Relaxed crystal structures

K7Nb8O24 (Pm-3m), relaxed in r2SCAN:
{"group": "Pm-3m", "cell": {"a": 7.976}, "sites": [["K", "1b", 0.5, 0.5, 0.5], ["K", "3c", 0, 0.5, 0.5], ["K", "3d", 0.5, 0, 0], ["Nb", "8g", 0.2482, 0.2482, 0.2482], ["O", "12i", 0, 0.2526, 0.2526], ["O", "12j", 0.5, 0.2501, 0.2501]]}

NbNi6Si (Pm-3m), relaxed in r2SCAN:
{"group": "Pm-3m", "cell": {"a": 7.115}, "sites": [["Nb", "1a", 0, 0, 0], ["Nb", "3d", 0.5, 0, 0], ["Si", "1b", 0.5, 0.5, 0.5], ["Si", "3c", 0, 0.5, 0.5], ["Ni", "12i", 0, 0.256, 0.256], ["Ni", "12j", 0.5, 0.2544, 0.2544]]}

NbNi6Si (Pm-3m), relaxed in PBEsol:
{"group": "Pm-3m", "cell": {"a": 7.097}, "sites": [["Nb", "1a", 0, 0, 0], ["Nb", "3d", 0.5, 0, 0], ["Si", "1b", 0.5, 0.5, 0.5], ["Si", "3c", 0, 0.5, 0.5], ["Ni", "12i", 0, 0.2555, 0.2555], ["Ni", "12j", 0.5, 0.254, 0.254]]}

Ge2Nb3Te5 (Pm-3m), relaxed in r2SCAN:
{"group": "Pm-3m", "cell": {"a": 9.729}, "sites": [["Nb", "6e", 0.3382, 0, 0], ["Nb", "6f", 0.1588, 0.5, 0.5], ["Ge", "8g", 0.1496, 0.1496, 0.1496], ["Te", "8g", 0.3272, 0.3272, 0.3272], ["Te", "12h", 0.2478, 0.5, 0]]}

NbNi6Be (Pm-3m), relaxed in r2SCAN:
{"group": "Pm-3m", "cell": {"a": 7.048}, "sites": [["Nb", "1a", 0, 0, 0], ["Nb", "3d", 0.5, 0, 0], ["Be", "1b", 0.5, 0.5, 0.5], ["Be", "3c", 0, 0.5, 0.5], ["Ni", "12i", 0, 0.259, 0.259], ["Ni", "12j", 0.5, 0.258, 0.258]]}

NbNi6As (Pm-3m), relaxed in r2SCAN:
{"group": "Pm-3m", "cell": {"a": 7.202}, "sites": [["Nb", "1a", 0, 0, 0], ["Nb", "3d", 0.5, 0, 0], ["As", "1b", 0.5, 0.5, 0.5], ["As", "3c", 0, 0.5, 0.5], ["Ni", "12i", 0, 0.2518, 0.2518], ["Ni", "12j", 0.5, 0.2495, 0.2495]]}

NbNi6Ga (Pm-3m), relaxed in r2SCAN:
{"group": "Pm-3m", "cell": {"a": 7.173}, "sites": [["Nb", "1a", 0, 0, 0], ["Nb", "3d", 0.5, 0, 0], ["Ga", "1b", 0.5, 0.5, 0.5], ["Ga", "3c", 0, 0.5, 0.5], ["Ni", "12i", 0, 0.252, 0.252], ["Ni", "12j", 0.5, 0.2514, 0.2514]]}

NbNi6Al (Pm-3m), relaxed in r2SCAN:
{"group": "Pm-3m", "cell": {"a": 7.163}, "sites": [["Nb", "1a", 0, 0, 0], ["Nb", "3d", 0.5, 0, 0], ["Al", "1b", 0.5, 0.5, 0.5], ["Al", "3c", 0, 0.5, 0.5], ["Ni", "12i", 0, 0.2523, 0.2523], ["Ni", "12j", 0.5, 0.2519, 0.2519]]}

HgNbO3 (Pm-3m), relaxed in r2SCAN:
{"group": "Pm-3m", "cell": {"a": 4.008}, "sites": [["Hg", "1a", 0, 0, 0], ["Nb", "1b", 0.5, 0.5, 0.5], ["O", "3c", 0, 0.5, 0.5]]}

NbNi6Al (P4/mmm), relaxed in r2SCAN:
{"group": "P4/mmm", "cell": {"a": 3.598, "c": 7.094}, "sites": [["Nb", "1a", 0, 0, 0], ["Ni", "1c", 0.5, 0.5, 0], ["Ni", "1d", 0.5, 0.5, 0.5], ["Ni", "4i", 0, 0.5, 0.2546], ["Al", "1b", 0, 0, 0.5]]}

NbNi6Al (P63/mmc), relaxed in r2SCAN:
{"group": "P6_3/mmc", "cell": {"a": 5.062, "c": 8.304}, "sites": [["Al", "2a", 0, 0, 0], ["Nb", "2c", "1/3", "2/3", 0.25], ["Ni", "6g", 0.5, 0, 0], ["Ni", "6h", 0.8292, 0.6584, 0.25]]}

NbNi6Al (Fm-3m), relaxed in r2SCAN:
{"group": "Fm-3m", "cell": {"a": 7.166}, "sites": [["Nb", "4a", 0, 0, 0], ["Al", "4b", 0.5, 0.5, 0.5], ["Ni", "24d", 0, 0.25, 0.25]]}
